Relaxed structures from a DFT study of Sc substituting for Al at the asymmetric 35.4° grain boundary (1 -4 1)/(-11 -4 5) (Σ27) in L12 Al3Sc

They can include metastable forms and reference structures, such as a clean host or a free molecule. Learned potentials proposed many of the starting structures, and made any amorphous part.

A form of the boundary (Al287Sc101), relaxed in r2SCAN:
388
Lattice="13.5538 0 -0.0147 -6.1608 15.6828 0.0082 0.7977 -3.939 32.1544" pbc="T T T"
Sc 6.777 0 0
Al 7.997 2.611 0
Sc 9.224 5.224 0.007
Al -0.639 13.075 0.001
Al -0.619 1.884 0.472
Al 0.61 4.489 0.481
Al 1.848 7.09 0.491
Al 3.099 9.73 0.467
Al 4.338 12.347 0.466
Al 5.559 14.967 0.483
Sc 5.536 3.773 0.947
Al 6.767 6.399 0.936
Al 4.309 1.152 0.961
Sc 8.012 9.007 0.961
Al -4.31 11.626 0.962
Sc -3.071 14.237 0.977
Al 9.241 0.446 1.448
Al 10.459 3.041 1.431
Al -1.85 5.667 1.441
Al 0.63 10.887 1.446
Al 1.861 13.519 1.447
Al -0.615 8.257 1.46
Sc 1.832 2.308 1.93
Sc 4.301 7.55 1.935
Al 5.554 10.171 1.918
Al 3.069 4.914 1.98
Sc 6.782 12.807 1.967
Al -5.532 15.402 1.975
Al 6.776 1.609 2.423
Al 7.976 4.206 2.425
Al 9.244 6.83 2.388
Al -3.062 9.457 2.393
Al -1.832 12.056 2.418
Al -0.607 14.693 2.433
Sc 11.703 0.879 2.895
Al -0.633 3.482 2.887
Sc 0.582 6.081 2.915
Al 1.851 8.694 2.876
Sc 3.116 11.34 2.854
Al 4.333 13.964 2.914
Al 4.318 2.678 3.346
Al 5.574 5.393 3.319
Al 3.09 0.148 3.42
Al 6.77 7.997 3.356
Al 8.012 10.635 3.362
Al -4.299 13.25 3.394
Sc 10.445 4.655 3.786
Sc -0.594 9.821 3.838
Al 0.652 12.498 3.846
Al 9.209 2.05 3.877
Sc 1.882 15.117 3.854
Al -1.84 7.259 3.985
Al 4.319 9.14 4.323
Al 0.632 1.311 4.418
Al 1.732 3.851 4.357
Al 2.99 6.606 4.384
Al 5.523 11.791 4.376
Al 6.766 14.462 4.426
Sc 9.248 8.458 4.714
Al 5.608 0.56 4.839
Al 8.023 5.843 4.835
Al -3.047 11.036 4.81
Sc -1.825 13.66 4.846
Sc 6.678 3.259 4.946
Al 11.699 2.516 5.241
Al 1.915 10.308 5.151
Al 4.141 4.412 5.344
Al 3.144 12.991 5.284
Al 10.495 -0.051 5.399
Al -0.723 5.167 5.405
Al 0.612 7.637 5.483
Sc 5.521 6.933 5.742
Sc 7.962 12.306 5.722
Al 6.74 9.547 5.793
Sc 3.25 1.737 5.898
Al -4.293 14.898 5.879
Al -0.556 11.418 6.066
Al 9.173 3.668 6.203
Al 7.979 1.068 6.263
Al 10.393 6.192 6.28
Al 0.704 14.091 6.308
Sc 1.959 5.242 6.845
Sc 4.232 10.656 6.774
Al 5.458 13.415 6.806
Al 3.121 7.993 6.878
Sc 13.028 0.394 7.005
Sc -1.75 8.726 6.961
Al 9.182 10.208 6.981
Al -0.24 3.324 7.162
Al 8.257 7.621 7.186
Al 4.552 -0.619 7.295
Al -3.244 12.699 7.341
Al 7.099 5.277 7.531
Al 1.113 9.857 7.545
Al 10.537 1.836 7.578
Al 2.121 12.295 7.679
Al 4.691 3.986 7.796
Sc 9.283 -0.77 7.973
Al 6.754 11.015 8.038
Al 1.958 2.49 8.212
Al 0.934 7.364 8.408
Sc -1.393 5.821 8.502
Sc -0.581 12.531 8.503
Sc 7.285 2.692 8.643
Al 9.741 4.285 8.704
Sc 5.808 8.077 8.654
Al 4.655 1.403 8.937
Al 7.368 13.686 8.937
Sc 2.233 -0.258 9.005
Al -2.703 10.592 9.026
Al 3.505 6.238 9.17
Al 8.459 9.257 9.299
Al 0.995 4.698 9.495
Sc 4.697 12.499 9.514
Al 12.098 3.106 9.58
Al 7.051 0.078 9.811
Al 2.296 10.858 9.796
Al 9.579 1.596 9.93
Sc -0.242 9.471 9.948
Al -2.674 8.002 9.969
Al 5.924 5.044 10.112
Sc 8.399 6.493 10.077
Al 4.692 -1.198 10.219
Al -3.863 12.777 10.225
Sc 3.43 3.54 10.432
Sc 12.08 0.351 10.563
Al 0.963 1.933 10.601
Al 7.218 11.369 10.591
Al 2.281 8.309 10.711
Al 4.688 9.854 10.663
Al 9.615 -1.037 10.937
Al -0.244 6.835 10.975
Al 10.855 5.335 11.054
Sc 1.023 13.186 11.099
Al 8.368 3.809 11.171
Al 5.927 2.325 11.308
Al -1.442 11.711 11.293
Al 3.448 0.85 11.511
Al 7.129 8.678 11.573
Sc -3.902 10.199 11.61
Al 0.998 -0.696 11.651
Sc 4.707 7.168 11.694
Al 2.231 5.698 11.87
Al 5.924 13.519 11.893
Sc -0.236 4.187 12.044
Al 3.468 12.022 12.082
Al 10.865 2.64 12.155
Al 0.993 10.52 12.283
Sc 8.356 1.176 12.406
Al -1.466 9.002 12.435
Al 5.918 -0.308 12.518
Al 9.611 7.501 12.551
Al 7.151 6.011 12.656
Sc -2.719 13.871 12.73
Al 4.696 4.525 12.81
Al -5.15 12.371 12.918
Al 2.22 3.015 12.989
Al -0.262 1.49 13.112
Sc 5.93 10.876 13.083
Al 3.465 9.353 13.188
Al 10.861 0.005 13.285
Sc 0.999 7.849 13.368
Al 8.383 -1.487 13.498
Al -1.473 6.344 13.522
Sc 9.614 4.835 13.621
Al -0.235 12.714 13.68
Al 7.147 3.362 13.789
Sc 4.692 1.87 13.944
Al -2.68 11.218 13.898
Al 8.377 9.692 14.049
Al 2.218 0.369 14.104
Al 5.923 8.192 14.146
Sc 13.329 -1.148 14.276
Al 3.466 6.704 14.304
Al 1.001 5.197 14.473
Al 4.697 13.043 14.474
Al -1.467 3.695 14.603
Sc 2.234 11.536 14.651
Al 9.626 2.19 14.758
Al -0.227 10.033 14.832
Al 7.15 0.701 14.94
Sc -2.704 8.539 14.984
Al 4.688 -0.793 15.105
Al 8.387 7.022 15.112
Sc 5.922 5.533 15.257
Al -3.931 13.387 15.304
Al 3.461 4.041 15.424
Al 7.157 11.882 15.474
Sc 0.999 2.537 15.565
Al 4.689 10.364 15.621
Al 12.085 1.025 15.707
Al 2.235 8.866 15.779
Sc 9.614 -0.474 15.885
Al -0.236 7.369 15.942
Al 7.158 -1.968 16.078
Al 10.855 5.873 16.063
Al 8.392 4.377 16.214
Sc -1.458 12.221 16.271
Al 5.921 2.88 16.376
Al -3.929 10.722 16.448
Al 3.467 1.383 16.535
Sc 7.156 9.209 16.591
Al 0.999 -0.136 16.682
Al 4.695 7.706 16.732
Al 12.087 -1.64 16.852
Sc 2.234 6.214 16.898
Al -0.231 4.725 17.043
Al 3.468 12.54 17.051
Sc 10.86 3.208 17.172
Al 1.006 11.046 17.215
Al 8.383 1.714 17.324
Al -1.47 9.557 17.398
Sc 5.921 0.211 17.505
Al 9.623 8.052 17.553
Al 3.459 -1.296 17.681
Al 7.155 6.55 17.683
Al 4.69 5.043 17.852
Sc -5.174 12.894 17.879
Al 2.233 3.555 18.01
Al -0.221 2.055 18.106
Al 5.937 11.378 18.052
Sc 3.464 9.877 18.212
Al 10.836 0.529 18.257
Al 1.008 8.385 18.367
Al 8.391 -0.967 18.475
Sc -1.458 6.912 18.534
Al 9.629 5.402 18.634
Al -0.228 13.233 18.657
Sc 7.157 3.898 18.787
Al -2.706 11.742 18.871
Al 4.691 2.394 18.967
Al 8.418 10.257 19.043
Sc 2.226 0.871 19.073
Al 13.306 -0.624 19.238
Al 5.936 8.731 19.166
Al 3.46 7.222 19.346
Sc 10.875 -2.124 19.425
Al 1.004 5.736 19.5
Al -1.456 4.246 19.605
Al 2.238 12.054 19.638
Al 9.622 2.745 19.721
Sc -0.2 10.571 19.75
Al 7.162 1.227 19.873
Al -2.71 9.107 20.001
Al 4.687 -0.275 20.073
Sc 8.392 7.56 20.111
Al 2.232 -1.772 20.262
Al 5.925 6.049 20.285
Sc 12.058 1.547 20.546
Sc 3.449 4.579 20.461
Al 7.158 12.443 20.505
Al 1.027 3.069 20.582
Al 4.707 10.897 20.644
Al 2.229 9.422 20.847
Al 9.597 0.036 20.863
Al -0.212 7.938 20.984
Sc 7.133 -1.439 21.057
Al -2.699 6.412 21.101
Al 8.4 4.911 21.18
Al -1.459 12.784 21.219
Al 5.875 3.438 21.445
Al 3.467 1.892 21.492
Al 0.937 0.378 21.565
Al 7.193 9.814 21.554
Sc -3.924 11.396 21.593
Sc 4.726 8.207 21.724
Al 12.019 -1.031 21.931
Al 3.463 12.945 21.936
Al 2.231 6.703 22.044
Sc -0.244 5.254 22.078
Sc 8.397 2.276 22.208
Al 10.83 3.745 22.187
Al -1.423 10.151 22.225
Al 1.105 11.669 22.344
Al 5.86 0.889 22.36
Sc 3.459 -0.752 22.642
Al 9.611 8.641 22.561
Al 7.161 7.049 22.66
Al -0.304 2.49 22.856
Al 4.651 5.508 22.986
Al 10.858 1.155 23.13
Al 0.788 -1.939 23.219
Al 3.501 10.344 23.218
Sc 5.923 12.005 23.15
Sc 2.347 3.67 23.502
Al -1.586 7.462 23.452
Sc 0.871 9.055 23.512
Sc 8.737 -0.784 23.653
Al 7.222 4.382 23.748
Sc 9.549 5.926 23.654
Al 6.198 9.257 23.944
Al 1.402 0.731 24.118
Sc -1.127 12.517 24.183
Al 3.465 7.761 24.36
Al 6.035 -0.548 24.476
Al 7.043 1.89 24.611
Al 1.057 6.47 24.624
Al -2.381 9.911 24.578
Al 11.4 -0.952 24.815
Al 3.603 12.366 24.861
Al -0.101 4.126 24.969
Al 8.396 8.423 24.994
Al -1.026 1.539 25.174
Sc 9.906 3.021 25.194
Sc -4.872 11.353 25.15
Al 2.698 -1.668 25.35
Al 5.035 3.754 25.278
Sc 6.197 6.504 25.311
Sc 3.923 1.091 25.382
Al 7.452 -2.344 25.848
Al -2.237 5.555 25.875
Al 0.177 10.679 25.892
Al -1.017 8.079 25.953
Al 8.712 0.329 26.09
Al 12.449 -3.151 26.277
Sc 4.906 10.01 26.258
Sc 0.194 -0.559 26.434
Al 1.416 2.2 26.363
Sc 2.635 4.814 26.414
Al 7.544 4.11 26.673
Al 8.879 6.58 26.751
Al 4.014 7.335 26.811
Al -2.34 11.797 26.757
Al 5.012 -1.244 26.872
Al -3.544 9.231 26.915
Al 6.241 1.439 27.005
Sc 1.478 8.488 27.209
Sc 9.981 -1.913 27.31
Al 11.203 0.711 27.345
Al 0.132 5.904 27.321
Al 2.547 11.187 27.317
Sc -1.092 3.289 27.442
Al 1.39 -2.715 27.73
Al 7.524 10.435 27.738
Al 2.633 -0.044 27.779
Al 3.837 2.607 27.832
Al 5.165 5.14 27.772
Al 6.424 7.895 27.799
Al 9.996 4.488 28.171
Sc 6.274 -3.37 28.301
Al 7.504 -0.751 28.309
Sc 8.749 1.926 28.317
Al -1.053 9.697 28.279
Sc -2.289 7.092 28.369
Al 5.065 11.599 28.736
Al 12.455 -1.503 28.762
Al 0.144 1.112 28.794
Al 1.386 3.75 28.799
Al 2.582 6.354 28.837
Al 3.837 9.069 28.81
Al 3.823 -2.218 29.241
Sc 7.573 5.666 29.241
Sc 5.04 0.407 29.302
Al 6.305 3.053 29.28
Al 8.789 8.265 29.268
Sc -3.547 10.868 29.261
Al 8.762 -2.946 29.723
Al 9.988 -0.31 29.737
Al 0.18 7.541 29.731
Al 1.38 10.138 29.732
Al 11.218 2.29 29.762
Al -1.088 4.917 29.767
Al 13.687 -3.655 30.18
Sc 1.374 -1.06 30.188
Al 2.602 1.575 30.238
Sc 3.855 4.197 30.22
Al 5.086 6.833 30.175
Sc 6.323 9.438 30.226
Al 6.295 -1.772 30.709
Al 7.525 0.86 30.71
Al 8.771 3.49 30.696
Al 10.006 6.08 30.714
Al -2.304 8.706 30.724
Al -1.085 11.301 30.708
Sc 11.227 -2.49 31.178
Al 12.466 0.121 31.194
Sc 0.143 2.739 31.194
Al 1.389 5.348 31.219
Sc 2.619 7.974 31.209
Al 3.847 10.595 31.194
Al 2.596 -3.22 31.673
Al 3.818 -0.6 31.689
Al 5.057 2.017 31.688
Al 6.308 4.657 31.664
Al 7.546 7.258 31.675
Al 8.775 9.863 31.684
Sc -1.069 6.523 32.148
Al -2.283 3.902 32.154

A form of the boundary (Al287Sc101), relaxed in r2SCAN:
388
Lattice="13.5538 0 -0.0047 -6.1608 15.6828 -0.0018 0.7723 -3.9289 32.1563" pbc="T T T"
Sc 6.777 0 0
Al 7.997 2.611 0
Sc 9.224 5.224 0.007
Al -3.08 7.841 0
Al -0.615 13.064 -0.001
Al -0.619 1.884 0.472
Al 0.61 4.488 0.481
Al 1.848 7.09 0.491
Al 3.099 9.73 0.467
Al 4.338 12.347 0.466
Al 5.559 14.967 0.483
Sc 5.536 3.772 0.947
Al 6.767 6.399 0.936
Al 4.309 1.152 0.961
Sc 8.012 9.007 0.961
Al -4.311 11.626 0.962
Sc -3.071 14.237 0.977
Al 9.241 0.446 1.448
Al 10.459 3.041 1.431
Al -1.85 5.667 1.441
Al 0.63 10.887 1.446
Al 1.861 13.519 1.447
Al -0.615 8.257 1.46
Sc 1.832 2.308 1.929
Sc 4.301 7.55 1.935
Al 5.554 10.171 1.918
Al 3.069 4.914 1.98
Sc 6.782 12.807 1.967
Al -5.532 15.402 1.976
Al 6.776 1.609 2.423
Al 7.976 4.206 2.425
Al 9.244 6.83 2.388
Al -3.062 9.457 2.393
Al -1.832 12.056 2.418
Al -0.607 14.693 2.433
Sc 11.703 0.879 2.895
Al -0.633 3.482 2.887
Sc 0.582 6.081 2.915
Al 1.851 8.694 2.876
Sc 3.116 11.34 2.854
Al 4.333 13.964 2.915
Al 4.318 2.678 3.346
Al 5.574 5.393 3.319
Al 3.09 0.148 3.42
Al 6.77 7.997 3.356
Al 8.012 10.635 3.362
Al -4.299 13.25 3.394
Sc 10.444 4.655 3.786
Sc -0.594 9.821 3.838
Al 0.652 12.498 3.846
Al 9.209 2.05 3.877
Sc 1.882 15.117 3.854
Al -1.841 7.259 3.985
Al 4.318 9.14 4.323
Al 0.633 1.311 4.418
Al 1.732 3.851 4.356
Al 2.99 6.606 4.384
Al 5.523 11.791 4.376
Al 6.766 14.462 4.426
Sc 9.248 8.458 4.714
Al 5.609 0.56 4.839
Al 8.023 5.843 4.835
Al -3.047 11.036 4.81
Sc -1.825 13.66 4.846
Sc 6.678 3.259 4.946
Al 11.7 2.516 5.241
Al 1.914 10.308 5.151
Al 4.141 4.412 5.344
Al 3.144 12.991 5.284
Al 10.495 -0.05 5.399
Al -0.724 5.166 5.404
Al 0.611 7.636 5.483
Sc 5.52 6.933 5.742
Sc 7.961 12.306 5.722
Al 6.739 9.547 5.793
Sc 3.251 1.737 5.899
Al -4.293 14.898 5.88
Al -0.556 11.418 6.066
Al 9.173 3.668 6.203
Al 7.979 1.068 6.263
Al 10.393 6.193 6.28
Al 0.704 14.091 6.308
Sc 1.958 5.242 6.845
Sc 4.232 10.656 6.774
Al 5.458 13.415 6.806
Al 3.12 7.993 6.878
Sc 13.028 0.395 7.006
Sc -1.75 8.726 6.961
Al 9.182 10.208 6.982
Al -0.243 3.325 7.164
Al 8.256 7.621 7.186
Al 4.552 -0.619 7.295
Al -3.243 12.698 7.341
Al 7.098 5.276 7.531
Al 1.112 9.857 7.545
Al 10.537 1.836 7.578
Al 2.121 12.296 7.681
Al 4.69 3.986 7.796
Sc 9.283 -0.77 7.973
Al 6.753 11.015 8.038
Al 1.955 2.488 8.211
Al 0.933 7.364 8.408
Sc -1.394 5.821 8.502
Sc -0.581 12.53 8.503
Sc 7.284 2.691 8.643
Al 9.74 4.285 8.704
Sc 5.808 8.076 8.654
Al 4.654 1.403 8.937
Al 7.367 13.686 8.937
Sc 2.232 -0.258 9.005
Al -2.703 10.591 9.026
Al 3.504 6.238 9.17
Al 8.459 9.257 9.299
Al 0.994 4.698 9.495
Sc 4.696 12.499 9.514
Al 12.097 3.106 9.591
Al 7.05 0.077 9.811
Al 2.295 10.857 9.796
Al 9.577 1.596 9.93
Sc -0.242 9.47 9.948
Al -2.675 8.002 9.969
Al 5.923 5.044 10.112
Sc 8.398 6.492 10.078
Al 4.692 -1.199 10.219
Al -3.863 12.777 10.225
Sc 3.429 3.539 10.431
Sc 12.079 0.351 10.563
Al 0.962 1.932 10.601
Al 7.218 11.369 10.591
Al 2.281 8.308 10.711
Al 4.688 9.854 10.664
Al 9.614 -1.037 10.937
Al -0.245 6.835 10.975
Al 10.854 5.335 11.055
Sc 1.022 13.185 11.099
Al 8.367 3.808 11.171
Al 5.926 2.324 11.308
Al -1.442 11.711 11.293
Al 3.447 0.85 11.511
Al 7.128 8.678 11.573
Sc -3.903 10.199 11.61
Al 0.997 -0.697 11.651
Sc 4.706 7.168 11.694
Al 2.23 5.698 11.87
Al 5.923 13.518 11.894
Sc -0.237 4.186 12.044
Al 3.468 12.022 12.082
Al 10.864 2.64 12.155
Al 0.993 10.519 12.283
Sc 8.355 1.176 12.406
Al -1.467 9.001 12.435
Al 5.918 -0.308 12.517
Al 9.61 7.501 12.551
Al 7.151 6.011 12.656
Sc -2.72 13.87 12.73
Al 4.695 4.524 12.809
Al -5.151 12.371 12.918
Al 2.219 3.015 12.989
Al -0.263 1.489 13.112
Sc 5.929 10.876 13.083
Al 3.464 9.352 13.188
Al 10.861 0.005 13.285
Sc 0.998 7.848 13.368
Al 8.382 -1.487 13.498
Al -1.474 6.344 13.522
Sc 9.613 4.835 13.621
Al -0.236 12.713 13.68
Al 7.147 3.361 13.789
Sc 4.691 1.869 13.944
Al -2.681 11.218 13.898
Al 8.376 9.691 14.049
Al 2.218 0.368 14.104
Al 5.922 8.191 14.146
Sc 13.329 -1.148 14.276
Al 3.465 6.703 14.304
Al 1 5.196 14.473
Al 4.696 13.043 14.474
Al -1.468 3.695 14.603
Sc 2.234 11.536 14.651
Al 9.625 2.19 14.758
Al -0.228 10.032 14.832
Al 7.149 0.7 14.94
Sc -2.705 8.539 14.984
Al 4.687 -0.794 15.105
Al 8.386 7.022 15.112
Sc 5.921 5.532 15.257
Al -3.932 13.387 15.303
Al 3.46 4.041 15.423
Al 7.156 11.882 15.474
Sc 0.999 2.537 15.565
Al 4.688 10.364 15.621
Al 12.084 1.024 15.707
Al 2.235 8.866 15.779
Sc 9.613 -0.474 15.885
Al -0.237 7.369 15.942
Al 10.854 5.873 16.073
Al 0.997 13.714 16.076
Al 8.391 4.377 16.214
Sc -1.459 12.22 16.271
Al 5.92 2.88 16.376
Al -3.93 10.722 16.448
Al 3.466 1.382 16.535
Sc 7.156 9.209 16.591
Al 0.998 -0.136 16.682
Al 4.694 7.705 16.732
Al 12.086 -1.641 16.852
Sc 2.233 6.213 16.898
Al -0.232 4.724 17.043
Al 3.467 12.54 17.051
Sc 10.859 3.207 17.172
Al 1.005 11.046 17.215
Al 8.382 1.714 17.324
Al -1.471 9.556 17.398
Sc 5.921 0.21 17.505
Al 9.622 8.051 17.553
Al 3.458 -1.297 17.681
Al 7.154 6.55 17.683
Al 4.689 5.043 17.852
Sc -5.174 12.894 17.879
Al 2.232 3.554 18.01
Al -0.222 2.054 18.106
Al 5.936 11.378 18.052
Sc 3.463 9.876 18.212
Al 10.835 0.528 18.257
Al 1.008 8.385 18.367
Al 8.39 -0.967 18.475
Sc -1.459 6.911 18.534
Al 9.628 5.402 18.634
Al -0.228 13.233 18.657
Sc 7.156 3.897 18.787
Al -2.707 11.741 18.871
Al 4.69 2.393 18.967
Al 8.417 10.256 19.043
Sc 2.225 0.87 19.073
Al 13.305 -0.625 19.238
Al 5.935 8.731 19.167
Al 3.459 7.221 19.346
Sc 10.874 -2.125 19.425
Al 1.004 5.735 19.5
Al -1.456 4.245 19.604
Al 2.237 12.054 19.638
Al 9.621 2.744 19.72
Sc -0.201 10.57 19.749
Al 7.162 1.227 19.872
Al -2.71 9.106 20
Al 4.686 -0.276 20.073
Sc 8.391 7.559 20.111
Al 2.231 -1.773 20.262
Al 5.924 6.048 20.286
Sc 12.057 1.547 20.545
Sc 3.448 4.578 20.461
Al 7.157 12.442 20.505
Al 1.026 3.068 20.582
Al 4.707 10.896 20.645
Al 2.228 9.421 20.848
Al 9.597 0.035 20.862
Al -0.212 7.937 20.984
Sc 7.132 -1.439 21.057
Al -2.7 6.411 21.101
Al 8.399 4.911 21.18
Al -1.46 12.783 21.218
Al 5.873 3.438 21.445
Al 3.466 1.892 21.492
Al 0.937 0.377 21.565
Al 7.192 9.814 21.554
Sc -3.925 11.395 21.593
Sc 4.725 8.206 21.725
Al 12.018 -1.031 21.931
Al 3.462 12.944 21.937
Al 2.231 6.702 22.044
Sc -0.244 5.253 22.078
Sc 8.396 2.276 22.208
Al 10.829 3.744 22.186
Al -1.423 10.15 22.225
Al 1.104 11.669 22.345
Al 5.859 0.889 22.359
Sc 3.458 -0.753 22.641
Al 9.611 8.64 22.56
Al 7.161 7.048 22.661
Al -0.304 2.489 22.856
Al 4.65 5.508 22.986
Al 10.857 1.154 23.129
Al 0.787 -1.94 23.219
Al 3.5 10.343 23.219
Sc 5.922 12.004 23.15
Sc 2.346 3.669 23.501
Al -1.586 7.461 23.452
Sc 0.87 9.054 23.513
Sc 8.735 -0.784 23.653
Al 7.221 4.381 23.748
Sc 9.548 5.925 23.653
Al 6.199 9.258 23.945
Al 1.401 0.731 24.118
Sc -1.129 12.515 24.182
Al 3.464 7.759 24.36
Al 6.033 -0.55 24.475
Al 7.042 1.889 24.611
Al 1.056 6.469 24.624
Al -2.383 9.91 24.578
Al 11.398 -0.952 24.815
Al 3.602 12.365 24.861
Al -0.102 4.125 24.969
Al 8.398 8.421 24.992
Sc -4.874 11.351 25.15
Al -1.028 1.538 25.174
Sc 9.904 3.019 25.194
Al 2.697 -1.669 25.35
Al 5.034 3.753 25.278
Sc 6.196 6.504 25.311
Sc 3.922 1.09 25.382
Al 7.45 -2.345 25.848
Al -2.239 5.553 25.876
Al 0.175 10.678 25.893
Al -1.019 8.078 25.953
Al 8.711 0.328 26.09
Al 12.447 -3.152 26.276
Sc 4.903 10.009 26.257
Sc 0.193 -0.56 26.433
Al 1.415 2.199 26.363
Sc 2.634 4.813 26.414
Al 7.543 4.109 26.673
Al 8.878 6.579 26.751
Al 4.013 7.334 26.811
Al -2.341 11.796 26.757
Al 5.011 -1.245 26.871
Al -3.545 9.23 26.915
Al 6.24 1.438 27.005
Sc 1.476 8.487 27.209
Sc 9.98 -1.914 27.31
Al 11.201 0.71 27.345
Al 0.131 5.902 27.321
Al 2.546 11.186 27.317
Sc -1.093 3.288 27.442
Al 1.388 -2.717 27.73
Al 7.521 10.435 27.738
Al 2.631 -0.045 27.779
Al 3.836 2.606 27.832
Al 5.164 5.139 27.772
Al 6.422 7.895 27.799
Al 9.995 4.487 28.171
Sc 6.272 -3.371 28.301
Al 7.503 -0.753 28.309
Sc 8.748 1.925 28.317
Al -1.055 9.696 28.279
Sc -2.29 7.091 28.369
Al 5.064 11.598 28.735
Al 12.453 -1.504 28.762
Al 0.142 1.111 28.793
Al 1.384 3.749 28.799
Al 2.581 6.352 28.837
Al 3.836 9.068 28.81
Al 3.822 -2.219 29.241
Sc 7.572 5.665 29.24
Sc 5.038 0.406 29.302
Al 6.303 3.052 29.28
Al 8.787 8.264 29.269
Sc -3.549 10.867 29.261
Al 8.761 -2.947 29.723
Al 9.986 -0.311 29.737
Al 0.178 7.54 29.731
Al 1.378 10.137 29.732
Al 11.216 2.289 29.762
Al -1.089 4.916 29.767
Al 13.686 -3.656 30.18
Sc 1.372 -1.061 30.188
Al 2.6 1.574 30.238
Sc 3.853 4.196 30.22
Al 5.085 6.832 30.175
Sc 6.322 9.438 30.226
Al 6.293 -1.773 30.709
Al 7.524 0.859 30.71
Al 8.769 3.489 30.696
Al 10.004 6.079 30.714
Al -2.305 8.705 30.724
Al -1.087 11.3 30.708
Sc 11.225 -2.491 31.178
Al 12.465 0.12 31.194
Sc 0.142 2.738 31.194
Al 1.387 5.347 31.219
Sc 2.618 7.973 31.208
Al 3.845 10.594 31.194
Al 2.595 -3.221 31.673
Al 3.817 -0.601 31.689
Al 5.055 2.016 31.688
Al 6.306 4.656 31.664
Al 7.544 7.257 31.675
Al 8.773 9.862 31.683
Sc -1.07 6.522 32.148
